Relaxed structures from a DFT study of the aqueous equilibrium [Zn(NO3)(H2O)5]⁺ ⇌ [Zn(NO3)(OH)(H2O)3] + H2O + H⁺; ligand, in any protonation state: nitrate

They can include metastable forms and fragments. Learned potentials proposed many of the starting structures.

A dissolved species (10 H, 1 N, 8 O and 1 Zn atoms, charge +1, singlet), relaxed in B3LYP-D4 in a continuum of water:
20
pbc="F F F"
Zn 0.202 -0.158 0.146
O -2.477 0.825 -1.553
N -2.212 1.655 -0.657
O -1.193 1.488 0.083
O -2.928 2.644 -0.475
O 0.781 0.577 2.048
O 1.639 1.163 -0.703
O -0.412 -0.915 -1.721
O -1.326 -1.311 1.066
O 1.594 -1.751 0.298
H -1.218 -0.373 -1.892
H 1.683 0.933 2.087
H 0.723 -0.067 2.773
H 2.279 0.732 -1.293
H 1.246 1.879 -1.23
H 0.204 -0.708 -2.443
H -1.86 -0.828 1.718
H -1.016 -2.109 1.525
H 2.414 -1.543 0.775
H 1.875 -2.134 -0.55

A dissolved species (8 H, 1 N, 7 O and 1 Zn atoms, charge +1, singlet), relaxed in B3LYP-D4 in a continuum of water:
17
pbc="F F F"
Zn 0.009 0.074 0.037
O -0.335 -1.858 -1.006
N -0.28 -1.329 -2.157
O -0.416 -1.987 -3.179
O -0.076 -0.079 -2.186
O 0.113 -0.586 2.006
O -2.075 0.323 0.117
O 0.215 2.136 0.171
O 2.091 -0.193 -0.101
H -2.413 0.815 0.883
H 2.467 0.024 -0.97
H -0.482 2.614 0.651
H 0.798 -1.252 2.187
H 1.057 2.45 0.543
H -0.712 -0.953 2.364
H -2.579 -0.507 0.096
H 2.619 0.307 0.543

A dissolved species (8 H, 1 N, 7 O and 1 Zn atoms, charge +1, singlet), relaxed in B3LYP-D4 in a continuum of water:
17
pbc="F F F"
Zn -0.002 0.006 -0.012
O -1.124 -1.87 -0.37
N -1.389 -2.04 0.859
O -2.041 -2.996 1.253
O -0.939 -1.161 1.652
O 1.759 -1.087 0.343
O 0.63 0.329 -1.965
O -1.802 1.041 -0.321
O 0.671 1.609 1.126
H 1.839 -1.433 1.248
H 0.388 2.493 0.837
H 0.31 1.147 -2.38
H -1.714 1.968 -0.597
H 1.59 0.316 -2.113
H 1.635 1.662 1.237
H 2.59 -0.616 0.169
H -2.401 0.631 -0.967

A dissolved species (8 H, 1 N, 7 O and 1 Zn atoms, charge +1, singlet), relaxed in B3LYP-D4 in a continuum of water:
17
pbc="F F F"
Zn -0.007 0.007 0.055
O -1.666 -0.735 -1.15
N -1.672 -1.894 -0.627
O -2.472 -2.751 -0.977
O -0.808 -2.104 0.27
O 1.317 -0.703 -1.424
O -1.401 0.639 1.496
O 0.178 1.947 -0.666
O 1.44 -0.195 1.532
H 0.993 -0.606 -2.335
H 2.196 -0.29 -1.415
H -2.169 1.119 1.145
H -1.042 1.203 2.202
H 0.057 2.662 -0.019
H 1.002 2.149 -1.139
H 1.989 -0.994 1.463
H 2.067 0.546 1.59

A dissolved species (10 H, 1 N, 8 O and 1 Zn atoms, charge +1, singlet), relaxed in B3LYP-D4 in a continuum of water:
20
pbc="F F F"
Zn 0.324 0.057 -0.011
O -2.684 -1.304 0.285
N -2.784 -0.139 -0.158
O -1.759 0.609 -0.211
O -3.869 0.304 -0.544
O 0.15 -1.243 -1.68
O 0.701 1.62 -1.393
O 0.443 1.329 1.691
O -0.154 -1.596 1.2
O 2.424 -0.194 0.178
H -0.096 2.083 -1.699
H 0.316 -2.18 -1.487
H 0.718 -1.028 -2.438
H 1.293 2.316 -1.064
H -0.413 1.701 1.96
H 1.035 2.092 1.59
H -0.045 -1.424 2.149
H -1.125 -1.679 1.047
H 2.716 -0.511 1.048
H 2.809 -0.815 -0.463

A dissolved species (8 H, 1 N, 7 O and 1 Zn atoms, charge +1, singlet), relaxed in B3LYP-D4 in a continuum of water:
17
pbc="F F F"
Zn 0.214 -0.015 0.223
O -1.236 1.416 -0.034
N -2.377 1.309 -0.608
O -3.043 2.331 -0.77
O -2.782 0.195 -0.985
O 0.844 -0.602 2.084
O 1.525 1.615 0.391
O 1.159 -0.674 -1.479
O -1.134 -1.6 0.213
H 0.727 -1.543 2.298
H 1.441 2.285 -0.308
H 2.106 -0.467 -1.555
H -0.837 -2.403 -0.247
H -1.895 -1.247 -0.3
H 1.068 -1.618 -1.692
H 1.751 -0.373 2.348
H 2.47 1.391 0.422

A dissolved species (10 H, 1 N, 8 O and 1 Zn atoms, charge +1, singlet), relaxed in B3LYP-D4 in a continuum of water:
20
pbc="F F F"
Zn 0.312 0.043 0.04
O -2.671 -1.372 0.206
N -2.789 -0.172 -0.123
O -1.771 0.588 -0.129
O -3.886 0.295 -0.445
O 0.14 -1.088 -1.756
O 0.756 1.703 -1.209
O 0.36 1.247 1.791
O -0.138 -1.709 1.111
O 2.386 -0.314 0.315
H 0.002 2.002 -1.745
H 0.865 -0.961 -2.39
H 0.08 -2.048 -1.622
H 1.054 2.492 -0.726
H -0.367 1.889 1.855
H 1.173 1.764 1.913
H -0.036 -1.615 2.072
H -1.106 -1.802 0.946
H 2.666 -1.216 0.087
H 2.971 0.272 -0.192

A dissolved species with 12 outer waters (34 H, 1 N, 20 O and 1 Zn atoms, charge +1, singlet), relaxed in B3LYP-D4 in a continuum of water:
56
pbc="F F F"
Zn -0.001 0.049 0.118
O -0.257 3.324 -0.733
N -1.189 3.001 0.041
O -1.344 1.802 0.385
O -1.97 3.864 0.475
O 0.984 0.792 1.852
O 1.384 1.148 -1.066
O -0.977 -0.471 -1.623
O -1.504 -1.02 1.176
O 1.321 -1.664 0.221
H -1.795 -1.013 -1.552
H 1.914 0.473 1.826
H 0.611 0.415 2.688
H 1.506 0.731 -1.961
H 0.909 1.998 -1.191
H -1.002 0.061 -2.461
H -1.981 -0.489 1.866
H -1.063 -1.745 1.679
H 2.2 -1.315 0.516
H 1.015 -2.214 0.979
O -2.624 0.329 3.241
H -3.413 -0.079 3.628
H -2.848 1.288 3.108
O -0.116 -0.383 4.063
H 0.135 -0.108 4.958
H -1.056 -0.106 3.938
O 0.196 -2.669 2.547
H 0.191 -1.998 3.268
H 0.006 -3.524 2.96
O 1.743 -0.186 -3.389
H 1.628 -1.126 -3.101
H 2.614 -0.136 -3.81
O -1.135 -4.084 -1.964
H -0.912 -4.854 -1.421
H -0.278 -3.619 -2.11
O 4.06 1.592 -0.475
H 4.196 2.459 -0.063
H 3.103 1.564 -0.707
O -3.266 2.93 2.836
H -2.948 3.518 3.538
H -2.845 3.265 2.015
O 1.282 -2.691 -2.31
H 1.371 -2.395 -1.37
H 2.004 -3.322 -2.451
O 3.45 -0.363 1.289
H 3.856 0.327 0.705
H 4.158 -0.715 1.848
O -2.947 -2.252 -0.936
H -2.34 -2.974 -1.226
H -2.595 -1.96 -0.07
O -0.963 3.562 -3.495
H -0.32 4.118 -3.962
H -0.712 3.626 -2.553
O -0.79 0.837 -3.959
H 0.157 0.584 -3.973
H -0.804 1.815 -3.834

A dissolved species with 12 outer waters (32 H, 1 N, 19 O and 1 Zn atoms, charge +1, singlet), relaxed in B3LYP-D4 in a continuum of water:
53
pbc="F F F"
Zn 0.071 -0.267 0.277
O -0.042 -1.569 -1.352
N -0.036 -0.897 -2.441
O -0.043 -1.483 -3.518
O -0.023 0.347 -2.347
O 0.46 -1.385 1.974
O -2.001 -0.594 0.552
O -0.224 1.721 0.706
O 2.115 0.032 -0.075
H -2.345 0.055 1.204
H 2.636 -0.629 0.436
H -0.872 1.811 1.454
H 1.392 -1.732 1.948
H 0.623 2.181 0.932
H -0.154 -2.161 2.007
H -2.524 -0.48 -0.296
H 2.39 0.93 0.23
O -1.573 -3.124 1.63
H -2.169 -3.48 2.307
H -2.01 -2.323 1.263
O -0.094 -4.257 -0.472
H -0.083 -3.443 -1.012
H -0.64 -4.002 0.303
O -0.501 -0.016 4.21
H 0.185 0.521 4.634
H -0.043 -0.49 3.479
O 2.229 1.736 -3.438
H 1.434 1.219 -3.202
H 2.118 1.948 -4.378
O 2.985 -2.088 1.459
H 2.911 -2.976 1.012
H 3.698 -2.162 2.11
O -2.735 1.986 -3
H -3.528 2.532 -3.105
H -2.129 2.52 -2.429
O -2.121 1.372 2.543
H -2.73 2.001 2.958
H -1.612 0.936 3.275
O -3.257 -0.384 -1.764
H -3.097 0.489 -2.21
H -4.22 -0.471 -1.709
O 2.56 -4.408 0.166
H 1.586 -4.405 -0.028
H 2.715 -5.21 0.687
O 2.289 2.652 0.652
H 2.882 3.148 1.236
H 2.202 3.175 -0.194
O 1.776 3.851 -1.699
H 2.005 3.156 -2.36
H 0.796 3.801 -1.642
O -0.995 3.384 -1.375
H -0.812 2.78 -0.617
H -1.442 4.152 -0.985

A dissolved species (7 H, 1 N, 7 O and 1 Zn atoms, singlet), relaxed in B3LYP-D4 in a continuum of water:
16
pbc="F F F"
Zn 0.089 0.174 0.375
O -2.151 -0.271 0.184
N -2.019 -0.843 -0.935
O -0.847 -0.913 -1.401
O -2.982 -1.308 -1.54
O 0.351 -1.865 1.064
O 1.921 0.17 -0.706
O -0.417 1.97 -0.746
O 0.375 0.9 2.133
H 1.951 -0.483 -1.425
H -1.18 2.444 -0.376
H 0.642 -2.49 0.38
H 0.261 1.861 2.12
H 2.7 -0.02 -0.157
H 0.305 2.62 -0.752
H 1.001 -1.947 1.78

A dissolved species (5 H, 1 N, 6 O and 1 Zn atoms, singlet), relaxed in B3LYP-D4 in a continuum of water:
13
pbc="F F F"
Zn 0.179 -0.055 0.544
O -1.18 -1.108 -0.553
N -2.148 -0.357 -0.952
O -3.05 -0.859 -1.619
O -2.123 0.844 -0.641
O 1.577 -1.568 0.618
O 1.023 1.102 -0.941
O -0.071 0.618 2.284
H 2.339 -1.418 1.202
H 1.95 -1.842 -0.237
H 0.429 1.782 -1.302
H 1.838 1.569 -0.691
H -0.765 1.292 2.288

A dissolved species (5 H, 1 N, 6 O and 1 Zn atoms, singlet), relaxed in B3LYP-D4 in a continuum of water:
13
pbc="F F F"
Zn 0.115 0.778 -0.333
O -0.95 -1.745 0.719
N -1.922 -1.176 0.205
O -1.75 -0.028 -0.356
O -3.054 -1.659 0.203
O 1.199 -0.758 -1.168
O 0.381 2.504 -1.03
O 0.558 0.763 1.672
H 0.525 -0.119 2.081
H 1.075 -1.601 -0.699
H 0.25 2.514 -1.989
H 1.414 1.147 1.926
H 2.159 -0.621 -1.23

A dissolved species (5 H, 1 N, 6 O and 1 Zn atoms, singlet), relaxed in B3LYP-D4 in a continuum of water:
13
pbc="F F F"
Zn -0.499 0.099 0.257
O 0.238 0.13 -1.635
N 0.321 -1.047 -2.156
O 0.762 -1.155 -3.298
O -0.048 -2.016 -1.478
O -0.372 2.147 0.513
O 1.166 -0.602 1.252
O -2.187 -0.455 0.872
H -0.761 2.488 1.336
H 0.517 2.535 0.462
H 2.018 -0.243 0.948
H 1.157 -0.479 2.216
H -2.312 -1.402 0.711

A dissolved species (9 H, 1 N, 8 O and 1 Zn atoms, singlet), relaxed in B3LYP-D4 in a continuum of water:
19
pbc="F F F"
Zn -0.091 0.473 0.567
O 0.451 -0.089 -1.589
N 0.207 -1.166 -2.202
O -0.396 -2.093 -1.607
O 0.563 -1.295 -3.379
O -2.037 -0.327 -0.033
O -0.513 1.138 2.342
O 2.003 1.074 0.479
O 0.533 -1.57 1.009
O -0.629 2.307 -0.448
H 2.508 0.581 -0.188
H -0.354 0.454 3.007
H -1.852 -1.145 -0.533
H -0.417 2.288 -1.395
H 0.067 -1.937 1.777
H 2.467 0.916 1.317
H 0.218 -2.087 0.24
H -0.163 3.084 -0.1
H -2.564 -0.607 0.733

A dissolved species (9 H, 1 N, 8 O and 1 Zn atoms, singlet), relaxed in B3LYP-D4 in a continuum of water:
19
pbc="F F F"
Zn -0.041 -0.031 -0.522
O 0.939 1.631 0.71
N 1.222 1.689 1.937
O 0.758 0.832 2.729
O 1.957 2.594 2.356
O -1.843 1.254 -0.571
O -1.139 -1.643 -1.493
O 0.719 0.662 -2.166
O -0.83 -0.789 1.287
O 1.678 -1.287 0.041
H -0.345 -0.258 1.968
H -2.674 0.76 -0.66
H -1.811 1.831 -1.352
H -0.873 -1.773 -2.418
H -1.026 -2.51 -1.072
H 1.427 1.289 -1.968
H -1.769 -0.575 1.405
H 1.449 -2.103 0.514
H 2.202 -1.574 -0.724

A dissolved species (7 H, 1 N, 7 O and 1 Zn atoms, singlet), relaxed in B3LYP-D4 in a continuum of water:
16
pbc="F F F"
Zn -0.617 -0.334 0.18
O 2.201 2.203 1.93
N 1.391 1.793 1.095
O 0.625 0.824 1.414
O 1.309 2.305 -0.038
O 0.551 -0.916 -1.454
O 0.33 -1.966 1.271
O -2.361 -0.938 0.66
O -1.121 1.441 -0.942
H -0.288 1.958 -0.881
H 0.708 -1.87 -1.542
H 0.242 -0.614 -2.324
H 0.036 -2.85 0.998
H 1.299 -1.991 1.219
H -3.03 -0.337 0.303
H -1.276 1.289 -1.888

A dissolved species (5 H, 1 N, 6 O and 1 Zn atoms, singlet), relaxed in B3LYP-D4 in a continuum of water:
13
pbc="F F F"
Zn -0.855 -0.094 -0.133
O 0.455 -1.062 -1.35
N 1.717 -0.901 -1.146
O 2.505 -1.475 -1.896
O 2.087 -0.179 -0.21
O -0.256 1.851 -0.441
O -2.641 -0.546 -0.502
O -0.107 -0.375 1.762
H -3.239 -0.147 0.145
H -0.429 -1.161 2.233
H 0.673 2.014 -0.203
H 0.863 -0.461 1.724
H -0.774 2.536 0.016

A dissolved species (9 H, 1 N, 8 O and 1 Zn atoms, singlet), relaxed in B3LYP-D4 in a continuum of water:
19
pbc="F F F"
Zn -0.415 0.408 -0.048
O 0.653 -2.361 3.199
N 0.729 -1.782 2.106
O -0.245 -1.098 1.691
O 1.771 -1.876 1.411
O -1.687 -1.142 -0.956
O 1.125 1.621 0.923
O -0.447 1.506 -1.942
O -1.822 1.392 0.848
O 1.27 -0.572 -0.883
H -1.368 -2.041 -0.775
H 1.019 -1.188 -1.59
H -0.884 2.37 -1.868
H 1.897 1.819 0.369
H -2.679 0.983 0.668
H 0.793 2.484 1.218
H 1.589 -1.138 -0.136
H 0.431 1.696 -2.311
H -1.732 -1.081 -1.925

A dissolved species with 12 outer waters (31 H, 1 N, 19 O and 1 Zn atoms, singlet), relaxed in B3LYP-D4 in a continuum of water:
52
pbc="F F F"
Zn -0.196 -0.186 -0.354
O -2.342 -0.345 -0.494
N -2.69 -1.076 -1.482
O -1.804 -1.539 -2.218
O -3.891 -1.297 -1.674
O -0.193 -2.18 0.307
O 1.656 -0.473 -1.284
O -0.398 1.385 -1.785
O 0.081 0.809 1.31
H 1.635 -1.089 -2.056
H -1.224 1.894 -1.574
H -0.026 -2.822 -0.434
H -0.417 1.648 1.276
H 2.381 -0.754 -0.679
H 0.364 2.005 -1.629
H 0.544 -2.316 0.964
O -2.245 -2.459 2.238
H -1.913 -1.679 2.737
H -1.639 -2.486 1.469
O 3.493 -0.783 0.712
H 3.295 0.163 0.945
H 4.455 -0.852 0.617
O -2.717 2.523 -0.935
H -3.027 1.623 -0.734
H -2.368 2.848 -0.069
O -1.572 3.192 1.46
H -2.046 2.861 2.266
H -1.263 4.083 1.676
O -1.132 -0.169 3.399
H -0.596 0.17 2.603
H -0.491 -0.312 4.111
O 1.784 -2.379 2.118
H 2.141 -3.272 2.241
H 2.505 -1.867 1.677
O 2.504 1.681 1.126
H 2.734 2.214 1.901
H 1.551 1.343 1.279
O -2.8 1.986 3.571
H -2.207 1.193 3.622
H -2.711 2.428 4.429
O 0.266 -3.848 -1.768
H 0.998 -4.459 -1.591
H 0.605 -3.235 -2.462
O -0.234 0.221 -4.292
H 0.253 0.834 -4.862
H -0.315 0.687 -3.425
O 1.218 -1.944 -3.532
H 1.931 -2.123 -4.163
H 0.688 -1.195 -3.916
O 1.756 2.928 -1.228
H 2.084 2.567 -0.367
H 1.534 3.853 -1.047

A dissolved species with 12 outer waters (33 H, 1 N, 20 O and 1 Zn atoms, singlet), relaxed in B3LYP-D4 in a continuum of water:
55
pbc="F F F"
Zn 0.328 -1.164 0.31
O 0.475 -1.603 -1.92
N -0.397 -1.611 -2.827
O -1.612 -1.526 -2.54
O -0.039 -1.703 -4.015
O -1.809 -1.212 0.155
O 0.312 -0.829 2.301
O 2.423 -1.293 0.181
O 0.29 -3.365 0.477
O 0.189 0.881 -0.368
H 2.902 -0.929 -0.607
H 1.231 -0.823 2.614
H -1.939 -1.379 -0.806
H 0.898 1.207 -0.979
H -0.019 -3.543 1.396
H 2.841 -0.886 0.981
H -0.378 -3.764 -0.101
H 0.227 1.416 0.468
H -2.246 -1.961 0.643
O 3.713 -0.311 -1.987
H 4.598 0.018 -1.773
H 3.162 0.497 -2.138
O 0.692 1.077 -4.584
H -0.265 1.319 -4.493
H 0.684 0.103 -4.569
O -3.44 1.03 0.556
H -2.902 0.208 0.522
H -3.084 1.542 -0.204
O 0.097 1.795 2.158
H -0.807 2.114 2.392
H 0.098 0.801 2.325
O -2.941 -3.176 1.62
H -2.21 -3.223 2.285
H -3.711 -2.843 2.105
O -1.95 1.705 -4.228
H -2.482 0.911 -4.391
H -2.002 1.852 -3.251
O 2.689 2.44 2.54
H 2.841 2.87 3.395
H 1.706 2.327 2.475
O -2.515 2.552 2.619
H -2.907 1.975 1.912
H -2.874 2.211 3.452
O -0.645 -3.116 3.04
H -0.324 -3.419 3.901
H -0.268 -2.182 2.879
O -1.96 2.169 -1.528
H -1.773 3.111 -1.39
H -1.18 1.695 -1.147
O 3.308 -0.226 2.516
H 3.172 0.755 2.558
H 4.224 -0.378 2.792
O 1.923 1.71 -2.279
H 2.194 2.64 -2.3
H 1.461 1.535 -3.146
